Relaxed structures: Fm-3m HfB12(100) on I41/a AgTcO4(001)

1 cell of HfB12(100) on 1 of AgTcO4(001), with [01-1] along [100]; the film is strained by +0.4% and +0.4% in the plane and −0.1% along its normal. The learned potential PET-MAD placed the film on the substrate, for up to three pairs of terminations. DFT then relaxed up to 6 Å on each side of the interface, with the rest of the substrate held and the rest of the film rigid, and the same atoms of each slab alone.

The interface (8 Ag, 36 B, 3 Hf, 32 O and 8 Tc atoms), relaxed in r2SCAN+rVV10:
87
Lattice="5.2266 0 0 0 5.2266 0 0 0 48" pbc="T T F"
O 3.758 0.839 7.382
O 1.46 4.388 7.381
Tc 2.61 5.226 8.331
Ag 5.222 2.612 8.464
O 1.785 1.201 9.277
O 3.436 4.027 9.28
O 4.447 1.225 10.37
O 0.774 4.006 10.363
Ag 2.609 2.612 11.246
Tc 5.226 0.001 11.309
O 1.219 0.755 12.268
O 4.009 4.471 12.27
O 4 1.883 13.255
O 1.227 3.343 13.255
Ag 2.613 0 14.221
Tc 0 2.613 14.221
O 0.73 1.387 15.187
O 4.497 3.84 15.187
O 3.343 1.387 16.117
O 1.883 3.84 16.117
Ag 0 0 17.083
Tc 2.613 2.613 17.083
O 1.387 1.883 18.049
O 3.84 3.343 18.049
O 3.84 0.73 18.978
O 1.387 4.497 18.978
Tc 2.613 0 19.944
Ag 0 2.613 19.944
O 1.883 1.227 20.91
O 3.343 4 20.91
O 4.497 1.227 21.84
O 0.73 4 21.84
Tc 0 0 22.806
Ag 2.613 2.613 22.806
O 1.227 0.73 23.772
O 4 4.497 23.772
O 4.006 1.781 24.696
O 0.977 3.744 25.119
Ag 2.562 0.133 25.581
Tc 4.94 2.78 25.793
O 3.535 3.471 26.793
O 0.793 1.883 26.989
O 3.32 0.987 27.598
Ag 5.117 5.106 27.975
Tc 2.39 2.438 28.061
O 1.243 3.74 28.962
O 3.711 2.955 29.613
O 1.858 1.157 29.675
B 2.77 0.321 30.648
B 4.565 2.151 30.641
B 1.071 1.87 30.733
B 3.058 3.806 30.68
Hf 0.462 4.486 30.835
B 3.771 1.14 31.859
B 2.013 2.903 31.883
B 1.955 1.075 32.034
B 3.832 2.959 32.009
B 4.599 0.307 33.131
B 1.161 0.271 33.237
B 1.191 3.721 33.164
B 4.64 3.753 33.214
B 0.237 1.17 34.435
B 0.296 2.857 34.442
B 2.055 4.597 34.449
B 3.741 4.656 34.433
Hf 2.881 2.011 34.5
B 1.163 0.287 35.697
B 4.617 0.288 35.7
B 1.165 3.739 35.7
B 4.618 3.742 35.703
B 2.014 1.136 36.896
B 3.787 1.118 36.901
B 1.997 2.908 36.898
B 3.77 2.893 36.902
Hf 0.277 4.627 37.907
B 2.927 0.247 38.163
B 1.126 2.05 38.165
B 4.659 1.974 38.164
B 2.849 3.781 38.165
B 1.858 0.979 39.36
B 3.921 3.046 39.352
B 3.54 1.365 39.573
B 2.241 2.663 39.575
B 4.917 4.043 40.315
B 0.863 5.21 40.315
B 4.508 0.396 40.401
B 1.266 3.628 40.403

The strained slab of Fm-3m HfB12(100) alone (36 B and 3 Hf atoms), relaxed in r2SCAN+rVV10:
39
Lattice="5.2266 0 0 0 5.2266 0 0 0 23.04" pbc="T T F"
B 2.423 0.803 6.632
B 1.141 2.087 6.632
B 4.704 2.266 6.855
B 2.602 4.365 6.853
Hf 0.153 5.041 7.077
B 3.684 3.347 7.738
B 3.604 1.453 7.853
B 1.792 3.266 7.855
B 1.875 1.537 8.109
B 4.409 0.628 9.143
B 0.966 4.071 9.143
B 4.41 4.072 9.112
B 0.98 0.642 9.235
B 0.01 1.505 10.44
B 0.027 3.197 10.409
B 1.843 4.9 10.44
B 3.534 4.918 10.409
Hf 2.65 2.313 10.597
B 0.938 0.602 11.702
B 4.392 0.603 11.704
B 0.94 4.053 11.704
B 4.393 4.056 11.707
B 3.562 1.433 12.905
B 1.789 1.451 12.9
B 1.772 3.222 12.903
B 3.546 3.207 12.907
Hf 0.053 4.941 13.912
B 2.702 0.562 14.167
B 4.434 2.288 14.168
B 0.901 2.364 14.169
B 2.624 4.095 14.169
B 1.634 1.294 15.364
B 3.697 3.361 15.356
B 3.316 1.68 15.577
B 2.017 2.978 15.579
B 0.639 0.298 16.32
B 4.692 4.358 16.319
B 4.284 0.71 16.406
B 1.042 3.942 16.408

The interface (8 Ag, 36 B, 3 Hf, 32 O and 8 Tc atoms), relaxed in r2SCAN+rVV10:
87
Lattice="5.2266 0 0 0 5.2266 0 0 0 48" pbc="T T F"
O 3.758 0.839 7.356
O 1.46 4.388 7.355
Tc 2.61 5.226 8.305
Ag 5.222 2.612 8.438
O 1.785 1.201 9.251
O 3.436 4.027 9.255
O 4.447 1.225 10.344
O 0.774 4.006 10.338
Ag 2.609 2.612 11.22
Tc 5.226 0.001 11.283
O 1.219 0.755 12.242
O 4.009 4.471 12.244
O 4 1.883 13.229
O 1.227 3.343 13.229
Ag 2.613 0 14.195
Tc 0 2.613 14.195
O 0.73 1.387 15.161
O 4.497 3.84 15.161
O 3.343 1.387 16.091
O 1.883 3.84 16.091
Ag 0 0 17.057
Tc 2.613 2.613 17.057
O 1.387 1.883 18.023
O 3.84 3.343 18.023
O 3.84 0.73 18.952
O 1.387 4.497 18.952
Tc 2.613 0 19.918
Ag 0 2.613 19.918
O 1.883 1.227 20.884
O 3.343 4 20.884
O 4.497 1.227 21.814
O 0.73 4 21.814
Tc 0 0 22.78
Ag 2.613 2.613 22.78
O 1.227 0.73 23.746
O 4 4.497 23.746
O 4.023 1.783 24.593
O 1.23 3.433 24.798
Tc 5.203 2.555 25.602
Ag 2.559 0.114 25.674
O 0.71 1.381 26.643
O 4.192 3.651 26.594
O 3.412 1.303 27.772
O 1.785 4.058 27.833
Tc 3.091 2.985 28.134
Ag 0.238 0.519 28.912
O 4.512 3.559 29.261
O 2.245 2.344 29.953
B 1.721 1.15 30.572
B 4.738 3.369 30.585
B 0.15 1.612 30.992
B 1.312 2.864 30.956
B 2.614 0.29 31.713
B 3.94 4.208 31.807
B 4.284 0.713 31.971
B 2.197 3.885 32.046
B 3.202 1.414 33.174
B 3.28 3.107 33.187
B 5.042 4.895 33.183
B 1.511 4.979 33.198
Hf 0.659 2.242 33.487
B 4.175 3.985 34.423
B 4.135 0.543 34.456
B 2.366 0.574 34.454
B 2.394 4.028 34.46
B 1.537 1.404 35.649
B 4.989 1.404 35.647
B 4.99 3.174 35.647
B 1.536 3.179 35.651
B 0.636 0.537 36.916
B 2.446 2.249 36.886
B 4.123 2.277 36.918
B 0.607 4.086 36.887
Hf 3.263 4.903 36.893
B 1.568 3.209 38.062
B 1.575 1.409 38.169
B 5.008 1.42 38.209
B 4.996 3.215 38.174
B 2.437 4.078 39.223
B 2.374 0.597 39.477
B 4.184 4.013 39.483
B 4.273 0.685 39.579
Hf 0.739 2.375 40.182
B 3.198 1.751 40.441
B 0.105 4.841 40.447
B 2.981 3.377 40.713
B 1.734 4.619 40.713

The strained slab of Fm-3m HfB12(100) alone (36 B and 3 Hf atoms), relaxed in r2SCAN+rVV10:
39
Lattice="5.2266 0 0 0 5.2266 0 0 0 23.04" pbc="T T F"
B 1.331 1.137 6.659
B 4.983 1.526 6.674
B 0.938 2.707 6.651
B 4.594 3.1 6.659
B 2.301 0.158 7.482
B 3.616 4.07 7.482
B 3.988 0.53 7.667
B 1.93 3.699 7.652
B 2.934 1.269 8.874
B 2.968 2.962 8.875
B 1.194 4.737 8.875
B 4.727 4.702 8.875
Hf 0.338 2.107 9.181
B 2.045 0.409 10.12
B 3.867 3.813 10.12
B 3.827 0.369 10.159
B 2.095 3.865 10.178
B 1.232 1.227 11.339
B 4.683 1.226 11.337
B 1.23 3.001 11.342
B 4.685 2.997 11.338
B 0.33 0.36 12.606
B 2.14 2.072 12.577
B 3.818 2.1 12.609
B 0.301 3.909 12.578
Hf 2.957 4.726 12.583
B 1.262 3.031 13.753
B 1.269 1.232 13.86
B 4.702 1.243 13.9
B 4.691 3.037 13.865
B 2.131 3.9 14.914
B 2.068 0.419 15.168
B 3.878 3.835 15.173
B 3.967 0.508 15.27
Hf 0.434 2.197 15.873
B 2.892 1.574 16.132
B 5.026 4.663 16.137
B 2.675 3.2 16.404
B 1.429 4.442 16.404
